Relaxed structures from a DFT study of interstitial F in amorphous In-Ga oxide (In:Ga = 3:1)

They can include metastable forms and reference structures, such as a clean host or a free molecule. Learned potentials proposed many of the starting structures, and made any amorphous part.

A periodic cell (FGa18In54O108, charge -1), relaxed in r2SCAN:
181
Lattice="13.3473 0 0 0 13.3473 0 0 0 13.3473" pbc="T T T"
In 10.196 4.48 0.002
In 8.511 12.129 0.112
O 10.261 0.198 0.312
O 3.643 4.817 0.296
In 7.946 6.998 0.283
Ga 5.521 5.137 0.519
O 7.333 0.581 0.594
O 4.362 0.616 0.809
In 3.782 2.676 0.83
In 0.261 10.888 0.847
O 1.882 1.614 0.851
O 5.817 3.362 0.929
In 10.393 9.784 0.898
In 1.94 5.819 1.171
In 3.045 9.097 1.207
O 6.918 11.123 1.235
O 9.318 5.926 1.35
O 0.112 6.872 1.418
In 0.087 2.541 1.53
O 11.542 3.836 1.501
O 6.301 6.438 1.557
In 2.582 13.106 1.613
O 8.909 8.578 1.764
In 7.461 2.337 1.896
O 9.537 11.558 1.918
O 5.053 9.29 2.001
O 3.264 11.144 1.981
O 1.251 9.446 2.243
O 11.962 10.078 2.226
Ga 10.409 13.297 2.231
O 3.16 7.165 2.266
O 11.865 1.274 2.404
O 1.043 4.396 2.46
O 0.759 12.243 2.467
O 9.123 1.173 2.828
In 12.463 5.336 2.794
Ga 9.553 7.102 2.768
O 3.642 3.017 2.948
In 8.033 10.311 2.906
In 12.96 8.297 2.969
In 5.108 11.29 2.992
O 8.449 3.803 3.083
In 5.519 7.534 3.123
In 10.407 2.794 3.223
O 11.3 7.058 3.185
O 1.014 1.851 3.425
O 3.917 13.276 3.482
O 6.337 1.637 3.604
Ga 4.527 1.668 3.751
In 1.862 10.855 3.753
O 11.332 12.486 3.759
In 13.143 0.283 3.863
O 6.868 11.781 3.912
Ga 7.591 5.13 4.018
O 6.853 8.937 3.974
Ga 11.408 10.69 4.008
O 5.81 5.599 4.128
O 11.845 3.899 4.207
O 8.464 6.764 4.177
In 2.434 7.094 4.223
In 1.981 3.459 4.251
O 0.401 6.651 4.287
O 9.68 9.988 4.295
O 12.834 9.671 4.651
O 3.854 10.914 4.748
In 7.123 0.224 4.933
O 4.3 7.734 4.948
O 2.045 9.091 5.051
O 1.475 12.498 5.105
O 2.798 5.237 5.173
O 3.839 1.752 5.545
O 10.108 2.178 5.572
In 3.573 12.881 5.645
O 7.946 4.595 5.736
In 7.56 8.175 5.738
O 12.497 0.845 5.824
Ga 3.975 9.393 5.794
Ga 9.308 10.95 5.819
O 8.756 12.691 5.895
In 4.761 5.698 5.957
In 12.018 3.077 6.149
O 0.746 3.595 6.106
Ga 0.546 9.221 6.138
Ga 8.598 2.989 6.171
In 0.308 5.749 6.236
O 11.043 11.29 6.277
O 5.571 12.889 6.323
In 10.631 0.177 6.545
O 7.201 1.8 6.455
O 5.739 9.555 6.538
O 11.641 5.363 6.613
O 6.324 6.899 6.885
O 8.299 9.926 6.936
In 0.489 12.734 6.918
O 0.457 7.69 7.119
In 5.014 2.214 7.184
O 8.987 7.14 7.261
O 0.387 10.595 7.321
O 5.48 4.258 7.443
In 6.497 11.32 7.432
In 7.697 5.441 7.648
Ga 10.737 6.559 7.611
O 3.329 9.346 7.566
O 2.7 12.409 7.747
O 3.846 6.474 7.809
O 0.993 1.113 8.042
O 8.754 3.55 7.971
O 11.25 8.349 8.082
O 0.922 5.25 8.205
In 5.168 8.304 8.212
In 11.799 10.666 8.161
O 12.106 12.762 8.173
O 11.945 2.717 8.288
In 1.296 3.214 8.313
O 9.72 0.808 8.377
In 7.793 1.512 8.574
O 3.236 2.262 8.626
In 9.018 8.841 8.708
Ga 3.255 10.831 8.664
Ga 2.302 6.274 8.792
O 5.793 1.399 8.912
O 7.464 12.531 8.92
O 5.056 11.119 8.99
Ga 2.47 0.448 9.061
In 13.136 8.094 9.14
O 10.396 5.609 9.222
O 6.999 8.806 9.226
In 4.962 5.255 9.33
In 10.361 3.484 9.428
O 10.056 10.678 9.382
In 12.656 0.989 9.462
O 7.069 5.816 9.624
O 1.7 7.668 9.755
In 9.505 12.626 9.818
O 2.956 4.919 9.928
O 12.736 10.035 10.061
O 4.654 7.491 10.185
O 0.539 2.645 10.346
O 2.518 10.36 10.261
In 5.756 12.632 10.274
O 3.694 0.158 10.422
O 8.501 2.68 10.397
O 1.002 13.178 10.379
In 4.545 2.133 10.519
O 9.671 8.161 10.587
O 11.172 0.292 10.778
O 5.543 3.889 10.77
O 12.341 7.091 10.761
Ga 10.543 6.537 10.853
In 6.659 7.571 10.861
In 10.941 9.759 11.237
In 7.534 4.41 11.271
In 2.864 8.445 11.26
In 0.899 11.191 11.285
O 11.135 3.606 11.452
O 8.388 12.953 11.499
O 6.068 1.071 11.611
Ga 12.853 3.161 11.807
In 2.353 4.573 11.833
O 9.169 5.726 11.871
O 3.091 2.549 12.01
In 1.682 0.904 12.138
In 8.223 1.524 12.157
O 5.681 11.773 12.237
O 6.482 5.852 12.408
Ga 11.686 0.044 12.53
O 1.885 6.645 12.474
O 7.215 8.59 12.537
O 9.564 10.592 12.537
O 12.443 11.675 12.586
In 13.237 7.486 12.683
O 1.182 9.428 12.702
O 12.92 1.473 12.755
O 4.098 8.914 12.8
O 0.637 4.068 12.944
F 11.6 6.005 12.865
O 11.707 8.851 12.966
Ga 5.717 0.049 13.142
O 1.723 12.311 13.058
O 8.454 3.248 13.261
In 5.832 9.928 13.308

A periodic cell (FGa18In54O108, charge -1), relaxed in HSE06:
181
Lattice="13.3473 0 0 0 13.3473 0 0 0 13.3473" pbc="T T T"
In 8.545 12.142 0.114
O 10.304 0.174 0.315
O 3.631 4.803 0.315
In 7.917 6.989 0.289
Ga 5.518 5.124 0.529
O 7.334 0.584 0.595
O 4.367 0.618 0.816
O 1.887 1.606 0.877
In 3.78 2.668 0.858
In 10.394 9.782 0.868
In 0.301 10.901 0.85
O 5.807 3.356 0.961
In 1.932 5.844 1.168
O 6.976 11.091 1.184
O 9.31 5.939 1.325
In 3.08 9.096 1.26
O 0.104 6.88 1.41
In 0.091 2.548 1.528
O 11.535 3.849 1.492
O 6.269 6.452 1.549
In 2.609 13.095 1.62
O 8.925 8.583 1.757
In 7.46 2.324 1.914
O 9.563 11.55 1.912
O 5.079 9.294 2.022
O 3.281 11.138 2.011
O 1.264 9.458 2.242
O 11.98 10.057 2.175
Ga 10.439 13.306 2.218
O 3.136 7.172 2.277
O 11.889 1.291 2.4
O 1.037 4.415 2.442
O 0.789 12.249 2.476
O 9.159 1.198 2.783
In 12.457 5.335 2.79
Ga 9.56 7.103 2.752
In 8.044 10.317 2.885
O 3.639 2.988 2.978
In 12.971 8.292 2.956
In 5.098 11.272 3.038
O 8.441 3.802 3.079
In 5.556 7.542 3.145
In 10.409 2.809 3.197
O 11.309 7.055 3.16
O 0.986 1.895 3.441
O 3.916 13.264 3.503
O 6.345 1.606 3.621
O 11.377 12.479 3.715
Ga 4.536 1.649 3.779
In 1.864 10.862 3.766
In 13.156 0.299 3.857
Ga 11.405 10.685 3.924
O 6.87 11.794 3.856
Ga 7.611 5.129 4.035
O 6.886 8.939 3.984
O 5.837 5.626 4.147
In 1.967 3.496 4.229
O 11.812 3.916 4.203
O 8.482 6.762 4.168
In 2.433 7.098 4.233
O 0.41 6.647 4.296
O 9.69 10.019 4.28
O 12.804 9.663 4.625
O 3.844 10.902 4.768
O 4.292 7.743 4.943
In 7.095 0.193 4.965
O 2.023 9.093 5.052
O 1.488 12.5 5.115
O 2.826 5.238 5.15
O 3.891 1.699 5.583
O 10.104 2.182 5.594
O 7.95 4.583 5.748
In 7.562 8.176 5.747
In 3.584 12.864 5.67
O 12.487 0.837 5.81
Ga 3.968 9.386 5.813
Ga 9.318 10.963 5.81
O 8.771 12.705 5.849
In 4.766 5.713 5.958
In 12.009 3.078 6.134
O 0.728 3.615 6.092
Ga 0.509 9.225 6.12
Ga 8.59 2.975 6.192
In 0.292 5.762 6.251
O 11.021 11.327 6.319
O 5.587 12.802 6.321
O 7.191 1.789 6.474
In 10.624 0.187 6.558
O 11.646 5.371 6.629
O 5.732 9.537 6.558
O 6.331 6.897 6.88
O 8.301 9.928 6.916
In 0.481 12.744 6.906
O 0.427 7.704 7.119
In 5.012 2.244 7.21
O 8.986 7.137 7.263
O 0.355 10.604 7.293
O 5.459 4.272 7.436
In 6.491 11.282 7.476
In 7.699 5.447 7.646
Ga 10.737 6.567 7.62
O 3.332 9.345 7.578
O 3.864 6.476 7.835
O 2.7 12.407 7.758
O 0.998 1.113 8.034
O 8.735 3.553 7.986
O 11.242 8.351 8.089
O 0.989 5.242 8.178
In 5.165 8.296 8.223
In 11.792 10.699 8.171
O 12.129 12.78 8.173
O 11.892 2.69 8.264
In 1.297 3.207 8.289
O 9.68 0.762 8.38
In 7.783 1.508 8.587
O 3.227 2.275 8.639
In 9.02 8.847 8.689
Ga 3.246 10.828 8.673
Ga 2.32 6.284 8.827
O 5.792 1.415 8.913
O 5.043 11.098 9.013
O 7.435 12.509 8.958
Ga 2.466 0.453 9.065
In 13.137 8.121 9.138
O 10.403 5.603 9.22
O 7.006 8.795 9.211
In 4.965 5.242 9.331
In 10.354 3.489 9.427
O 10.045 10.681 9.377
In 12.66 0.997 9.457
O 7.049 5.822 9.616
O 1.693 7.679 9.767
In 9.49 12.616 9.841
O 2.981 4.961 9.982
O 12.715 10.048 10.051
O 4.652 7.532 10.201
O 0.501 2.67 10.295
O 2.489 10.365 10.262
In 5.73 12.615 10.286
O 3.713 0.159 10.398
O 8.489 2.685 10.396
O 1.02 13.201 10.398
In 4.544 2.125 10.53
O 9.653 8.152 10.559
O 5.56 3.87 10.745
O 12.333 7.117 10.746
O 11.196 0.255 10.762
Ga 10.542 6.54 10.841
In 6.654 7.575 10.846
In 10.921 9.728 11.21
In 7.538 4.421 11.258
In 2.847 8.47 11.277
In 0.884 11.199 11.285
O 11.127 3.577 11.442
O 8.41 12.983 11.522
O 6.056 1.057 11.616
Ga 12.85 3.152 11.785
In 2.357 4.563 11.857
O 9.173 5.716 11.852
O 3.085 2.532 12.017
In 1.682 0.895 12.172
In 8.174 1.543 12.152
O 5.663 11.773 12.244
O 6.483 5.829 12.417
Ga 11.704 0.032 12.513
O 1.867 6.64 12.487
O 7.184 8.564 12.534
O 9.597 10.62 12.515
O 12.49 11.683 12.603
O 12.938 1.465 12.73
In 13.224 7.497 12.673
O 1.135 9.434 12.672
F 11.62 5.964 12.822
O 4.063 8.964 12.825
O 0.64 4.039 12.924
O 11.645 8.797 12.928
O 1.754 12.308 13.073
Ga 5.722 0.04 13.153
O 8.449 3.25 13.252
In 10.186 4.479 13.334
In 5.833 9.931 13.301
